Relaxed structures from a DFT study of Ru(hfac)(CO) adsorbed on Ru(0001)

They can include metastable forms and reference structures, such as a clean host or a free molecule. Learned potentials proposed many of the starting structures, and made any amorphous part.

A slab (C6F6HO3Ru101), relaxed in rev-vdW-DF2 with the first 50 atoms held:
117
Lattice="13.5531 0 0 -6.7765 11.7373 0 0 0 25" pbc="T T F"
Ru 0 1.565 6
Ru 2.711 1.565 6
Ru 5.421 1.565 6
Ru 8.132 1.565 6
Ru 10.842 1.565 6
Ru -1.355 3.912 6
Ru 1.355 3.912 6
Ru 4.066 3.912 6
Ru 6.777 3.912 6
Ru 9.487 3.912 6
Ru -2.711 6.26 6
Ru 0 6.26 6
Ru 2.711 6.26 6
Ru 5.421 6.26 6
Ru 8.132 6.26 6
Ru -4.066 8.607 6
Ru -1.355 8.607 6
Ru 1.355 8.607 6
Ru 4.066 8.607 6
Ru 6.776 8.607 6
Ru -5.421 10.955 6
Ru -2.711 10.955 6
Ru 0 10.955 6
Ru 2.711 10.955 6
Ru 5.421 10.955 6
Ru 1.355 0.782 8.138
Ru 4.066 0.782 8.138
Ru 6.777 0.782 8.138
Ru 9.487 0.782 8.138
Ru 12.198 0.782 8.138
Ru 0 3.13 8.138
Ru 2.711 3.13 8.138
Ru 5.421 3.13 8.138
Ru 8.132 3.13 8.138
Ru 10.843 3.13 8.138
Ru -1.355 5.477 8.138
Ru 1.355 5.477 8.138
Ru 4.066 5.477 8.138
Ru 6.777 5.477 8.138
Ru 9.487 5.477 8.138
Ru -2.711 7.825 8.138
Ru 0 7.825 8.138
Ru 2.711 7.825 8.138
Ru 5.421 7.825 8.138
Ru 8.132 7.825 8.138
Ru -4.066 10.172 8.138
Ru -1.355 10.172 8.138
Ru 1.355 10.172 8.138
Ru 4.066 10.172 8.138
Ru 6.777 10.172 8.138
Ru 0.004 1.573 10.282
Ru 2.714 1.561 10.259
Ru 5.421 1.566 10.274
Ru 8.133 1.566 10.276
Ru 10.841 1.559 10.274
Ru -1.353 3.91 10.268
Ru 1.354 3.91 10.274
Ru 4.067 3.904 10.264
Ru 6.78 3.913 10.281
Ru 9.484 3.907 10.276
Ru -0.009 6.245 10.26
Ru -2.71 6.266 10.257
Ru 2.709 6.263 10.266
Ru 5.428 6.262 10.282
Ru 8.13 6.258 10.273
Ru -4.068 8.612 10.282
Ru -1.348 8.608 10.279
Ru 1.348 8.606 10.274
Ru 4.07 8.612 10.278
Ru 6.779 8.609 10.277
Ru 5.419 10.948 10.279
Ru -5.421 10.952 10.288
Ru -2.704 10.954 10.285
Ru 0.002 10.952 10.268
Ru 2.706 10.955 10.28
Ru 1.36 0.759 12.336
Ru 4.083 0.772 12.339
Ru 6.778 0.782 12.339
Ru 9.473 0.778 12.335
Ru 12.177 0.751 12.342
Ru 5.439 3.12 12.336
Ru 8.126 3.131 12.34
Ru 10.818 3.139 12.329
Ru 4.102 5.505 12.325
Ru 6.788 5.478 12.341
Ru 9.499 5.476 12.335
Ru -2.739 7.834 12.345
Ru 5.424 7.824 12.34
Ru 8.137 7.817 12.339
Ru 2.757 7.86 12.33
Ru -4.057 10.17 12.341
Ru -1.367 10.195 12.341
Ru 1.374 10.191 12.338
Ru 4.061 10.162 12.336
Ru 6.783 10.158 12.337
Ru 2.746 3.146 12.379
Ru -1.451 5.457 12.36
Ru 1.465 5.457 12.385
Ru 0.008 7.88 12.447
Ru -0.055 3.058 12.466
Ru -0.113 5.956 14.289
C 1.04 2.723 14.369
C 2.193 3.659 14.405
O 1.905 5.032 14.351
C -0.042 7.963 14.459
H 1.302 1.681 14.631
C -0.31 3.114 14.753
F 12.511 0.803 14.89
O -0.612 4.306 15.256
C -1.186 2.064 15.438
F 11.058 2.377 15.375
F 4.313 4.137 15.409
O -0.038 8.653 15.423
C 3.184 3.401 15.537
F 3.544 2.093 15.592
F -0.854 1.943 16.738
F 2.635 3.718 16.738

A slab (C6F6HO3Ru101), relaxed in rev-vdW-DF2 with the first 50 atoms held:
117
Lattice="13.5531 0 0 -6.7765 11.7373 0 0 0 25" pbc="T T F"
Ru 0 1.565 6
Ru 2.711 1.565 6
Ru 5.421 1.565 6
Ru 8.132 1.565 6
Ru 10.842 1.565 6
Ru -1.355 3.912 6
Ru 1.355 3.912 6
Ru 4.066 3.912 6
Ru 6.777 3.912 6
Ru 9.487 3.912 6
Ru -2.711 6.26 6
Ru 0 6.26 6
Ru 2.711 6.26 6
Ru 5.421 6.26 6
Ru 8.132 6.26 6
Ru -4.066 8.607 6
Ru -1.355 8.607 6
Ru 1.355 8.607 6
Ru 4.066 8.607 6
Ru 6.776 8.607 6
Ru -5.421 10.955 6
Ru -2.711 10.955 6
Ru 0 10.955 6
Ru 2.711 10.955 6
Ru 5.421 10.955 6
Ru 1.355 0.782 8.138
Ru 4.066 0.782 8.138
Ru 6.777 0.782 8.138
Ru 9.487 0.782 8.138
Ru 12.198 0.782 8.138
Ru 0 3.13 8.138
Ru 2.711 3.13 8.138
Ru 5.421 3.13 8.138
Ru 8.132 3.13 8.138
Ru 10.843 3.13 8.138
Ru -1.355 5.477 8.138
Ru 1.355 5.477 8.138
Ru 4.066 5.477 8.138
Ru 6.777 5.477 8.138
Ru 9.487 5.477 8.138
Ru -2.711 7.825 8.138
Ru 0 7.825 8.138
Ru 2.711 7.825 8.138
Ru 5.421 7.825 8.138
Ru 8.132 7.825 8.138
Ru -4.066 10.172 8.138
Ru -1.355 10.172 8.138
Ru 1.355 10.172 8.138
Ru 4.066 10.172 8.138
Ru 6.777 10.172 8.138
Ru 0.001 1.563 10.276
Ru 2.707 1.563 10.279
Ru 5.415 1.558 10.257
Ru 8.132 1.564 10.274
Ru 10.847 1.564 10.28
Ru -1.352 3.913 10.272
Ru 1.352 3.911 10.27
Ru 4.057 3.914 10.282
Ru 6.766 3.917 10.268
Ru 9.491 3.919 10.281
Ru -2.718 6.259 10.283
Ru 0.009 6.264 10.274
Ru 2.711 6.257 10.279
Ru 5.416 6.266 10.275
Ru 8.136 6.258 10.274
Ru -4.068 8.606 10.276
Ru -1.359 8.603 10.274
Ru 1.351 8.602 10.291
Ru 4.066 8.603 10.279
Ru 6.776 8.608 10.274
Ru -5.424 10.953 10.274
Ru -2.712 10.957 10.274
Ru -0.004 10.951 10.259
Ru 2.709 10.958 10.277
Ru 5.425 10.952 10.273
Ru 1.358 0.781 12.338
Ru 4.049 0.773 12.336
Ru 12.223 0.781 12.335
Ru 0.009 3.103 12.333
Ru 2.696 3.13 12.34
Ru 5.383 3.157 12.32
Ru 1.379 5.467 12.333
Ru 4.066 5.475 12.342
Ru 6.748 5.508 12.337
Ru 0.004 7.838 12.334
Ru 2.711 7.818 12.338
Ru 5.428 7.819 12.339
Ru 8.139 7.812 12.34
Ru -2.73 7.858 12.334
Ru 1.36 10.137 12.332
Ru 4.089 10.147 12.339
Ru -4.065 10.174 12.338
Ru -1.367 10.165 12.338
Ru 6.786 10.162 12.341
Ru 9.505 0.715 12.407
Ru 6.758 0.783 12.361
Ru 8.011 3.119 12.375
Ru 10.923 3.064 12.379
Ru -1.327 5.513 12.38
Ru 9.469 5.542 12.427
C -2.648 4.866 14.15
O 7.6 2.633 14.348
Ru 9.496 3.622 14.324
C 7.369 1.24 14.381
C 8.604 0.401 14.484
O -1.687 5.498 14.577
H 1.614 11.07 14.653
C 9.788 0.844 15.158
F 3.807 10.293 15.198
F 5.207 1.651 15.344
C 6.36 0.954 15.493
O 10.091 2.035 15.509
F 12.041 0.15 15.569
F -0.735 11.372 15.55
C 3.976 11.534 15.743
F 6.869 1.292 16.709
F 3.754 11.415 17.069

A slab (C6F6HO3Ru101), relaxed in rev-vdW-DF2 with the first 50 atoms held:
117
Lattice="13.5531 0 0 -6.7765 11.7373 0 0 0 25" pbc="T T F"
Ru 0 1.565 6
Ru 2.711 1.565 6
Ru 5.421 1.565 6
Ru 8.132 1.565 6
Ru 10.842 1.565 6
Ru -1.355 3.912 6
Ru 1.355 3.912 6
Ru 4.066 3.912 6
Ru 6.777 3.912 6
Ru 9.487 3.912 6
Ru -2.711 6.26 6
Ru 0 6.26 6
Ru 2.711 6.26 6
Ru 5.421 6.26 6
Ru 8.132 6.26 6
Ru -4.066 8.607 6
Ru -1.355 8.607 6
Ru 1.355 8.607 6
Ru 4.066 8.607 6
Ru 6.776 8.607 6
Ru -5.421 10.955 6
Ru -2.711 10.955 6
Ru 0 10.955 6
Ru 2.711 10.955 6
Ru 5.421 10.955 6
Ru 1.355 0.782 8.138
Ru 4.066 0.782 8.138
Ru 6.777 0.782 8.138
Ru 9.487 0.782 8.138
Ru 12.198 0.782 8.138
Ru 0 3.13 8.138
Ru 2.711 3.13 8.138
Ru 5.421 3.13 8.138
Ru 8.132 3.13 8.138
Ru 10.843 3.13 8.138
Ru -1.355 5.477 8.138
Ru 1.355 5.477 8.138
Ru 4.066 5.477 8.138
Ru 6.777 5.477 8.138
Ru 9.487 5.477 8.138
Ru -2.711 7.825 8.138
Ru 0 7.825 8.138
Ru 2.711 7.825 8.138
Ru 5.421 7.825 8.138
Ru 8.132 7.825 8.138
Ru -4.066 10.172 8.138
Ru -1.355 10.172 8.138
Ru 1.355 10.172 8.138
Ru 4.066 10.172 8.138
Ru 6.777 10.172 8.138
Ru 6.775 3.888 10.238
Ru 5.423 6.265 10.247
Ru 0.001 1.563 10.276
Ru 2.707 1.566 10.283
Ru 5.412 1.557 10.28
Ru 8.133 1.562 10.282
Ru 10.839 1.569 10.285
Ru -1.364 3.909 10.278
Ru 1.359 3.913 10.268
Ru 4.062 3.923 10.277
Ru 9.49 3.926 10.286
Ru -2.706 6.24 10.253
Ru 0.001 6.257 10.28
Ru 2.724 6.252 10.286
Ru 8.143 6.255 10.276
Ru -4.058 8.609 10.252
Ru -1.354 8.616 10.267
Ru 1.352 8.608 10.281
Ru 4.062 8.605 10.269
Ru 6.752 8.609 10.278
Ru -5.412 10.965 10.288
Ru -2.718 10.957 10.285
Ru 0.008 10.964 10.288
Ru 2.709 10.956 10.274
Ru 5.416 10.966 10.274
Ru 1.354 0.799 12.347
Ru 4.057 0.785 12.339
Ru 6.774 0.789 12.342
Ru 9.483 0.775 12.34
Ru 12.192 0.802 12.342
Ru 0 3.127 12.337
Ru 2.7 3.115 12.341
Ru 5.412 3.09 12.331
Ru 8.116 3.128 12.335
Ru 10.849 3.123 12.348
Ru 6.839 5.397 12.295
Ru -1.318 5.463 12.333
Ru 1.328 5.477 12.338
Ru -2.669 7.808 12.343
Ru 0.014 7.82 12.332
Ru 2.677 7.852 12.343
Ru 8.142 7.889 12.325
Ru -1.325 10.193 12.339
Ru 1.364 10.174 12.343
Ru 4.067 10.163 12.341
Ru 6.727 10.213 12.328
Ru 5.409 7.937 12.411
Ru -4.09 10.149 12.386
Ru 4.028 5.474 12.475
Ru 9.434 5.494 12.5
O -4.559 8.796 14.087
Ru 5.874 6.371 14.211
C -3.407 8.049 14.325
C 4.003 5.558 14.475
C -3.528 6.586 14.481
C 8.812 5.836 14.723
H -2.619 6.117 14.868
O 7.649 6.428 15.058
F -2.176 9.989 15.052
F 8.036 3.613 15.218
F 10.2 3.945 15.333
C -2.519 8.707 15.381
C 8.991 4.538 15.524
O 3.429 5.324 15.484
F -1.366 8.021 15.57
F -3.155 8.774 16.573
F 8.88 4.785 16.847

A slab (C6F6HO3Ru101), relaxed in rev-vdW-DF2 with the first 50 atoms held:
117
Lattice="13.5531 0 0 -6.7765 11.7373 0 0 0 25" pbc="T T F"
Ru 0 1.565 6
Ru 2.711 1.565 6
Ru 5.421 1.565 6
Ru 8.132 1.565 6
Ru 10.842 1.565 6
Ru -1.355 3.912 6
Ru 1.355 3.912 6
Ru 4.066 3.912 6
Ru 6.777 3.912 6
Ru 9.487 3.912 6
Ru -2.711 6.26 6
Ru 0 6.26 6
Ru 2.711 6.26 6
Ru 5.421 6.26 6
Ru 8.132 6.26 6
Ru -4.066 8.607 6
Ru -1.355 8.607 6
Ru 1.355 8.607 6
Ru 4.066 8.607 6
Ru 6.776 8.607 6
Ru -5.421 10.955 6
Ru -2.711 10.955 6
Ru 0 10.955 6
Ru 2.711 10.955 6
Ru 5.421 10.955 6
Ru 1.355 0.782 8.138
Ru 4.066 0.782 8.138
Ru 6.777 0.782 8.138
Ru 9.487 0.782 8.138
Ru 12.198 0.782 8.138
Ru 0 3.13 8.138
Ru 2.711 3.13 8.138
Ru 5.421 3.13 8.138
Ru 8.132 3.13 8.138
Ru 10.843 3.13 8.138
Ru -1.355 5.477 8.138
Ru 1.355 5.477 8.138
Ru 4.066 5.477 8.138
Ru 6.777 5.477 8.138
Ru 9.487 5.477 8.138
Ru -2.711 7.825 8.138
Ru 0 7.825 8.138
Ru 2.711 7.825 8.138
Ru 5.421 7.825 8.138
Ru 8.132 7.825 8.138
Ru -4.066 10.172 8.138
Ru -1.355 10.172 8.138
Ru 1.355 10.172 8.138
Ru 4.066 10.172 8.138
Ru 6.777 10.172 8.138
Ru -0.009 1.565 10.282
Ru 2.716 1.569 10.279
Ru 5.414 1.567 10.277
Ru 8.127 1.563 10.266
Ru 10.844 1.565 10.274
Ru -1.354 3.918 10.259
Ru 1.357 3.916 10.288
Ru 4.061 3.914 10.276
Ru 6.77 3.919 10.281
Ru 9.493 3.918 10.266
Ru -2.713 6.261 10.274
Ru -0.001 6.268 10.285
Ru 2.707 6.256 10.282
Ru 5.423 6.261 10.273
Ru 8.129 6.264 10.28
Ru -4.067 8.608 10.275
Ru -1.355 8.611 10.269
Ru 1.352 8.616 10.279
Ru 4.062 8.609 10.257
Ru 6.783 8.608 10.276
Ru -5.416 10.958 10.274
Ru -2.71 10.951 10.278
Ru 0.004 10.951 10.274
Ru 2.727 10.958 10.259
Ru 5.422 10.959 10.266
Ru 1.396 0.779 12.342
Ru 4.077 0.781 12.336
Ru 6.719 0.807 12.332
Ru 0.019 3.143 12.336
Ru 2.719 3.143 12.338
Ru 5.42 3.131 12.34
Ru 8.087 3.147 12.325
Ru -1.356 5.497 12.337
Ru 1.352 5.485 12.342
Ru 4.072 5.484 12.338
Ru 6.77 5.486 12.339
Ru 9.485 5.497 12.335
Ru -2.71 7.825 12.339
Ru -0.013 7.806 12.34
Ru 2.716 7.799 12.343
Ru 5.419 7.836 12.335
Ru 8.135 7.819 12.34
Ru 6.784 10.144 12.331
Ru -4.055 10.164 12.337
Ru -1.382 10.18 12.338
Ru 9.447 0.884 12.384
Ru 10.812 3.148 12.374
Ru 4.135 10.102 12.362
Ru 1.303 10.154 12.443
Ru 12.292 0.769 12.469
O 9.597 1.482 14.348
Ru 3.029 11.009 14.291
C 12.028 1.892 14.367
C 10.641 2.419 14.403
C 1.264 10.054 14.456
H -0.754 2.641 14.63
C 12.367 0.526 14.748
F 1.179 1.049 14.897
O 4.706 11.409 15.256
C 0.158 0.29 15.437
F 9.163 4.018 15.398
O 0.663 9.701 15.416
F 7.32 10.738 15.367
C 10.365 3.408 15.532
F -2.236 4.375 15.587
F 0.092 0.63 16.738
F 10.36 2.779 16.735
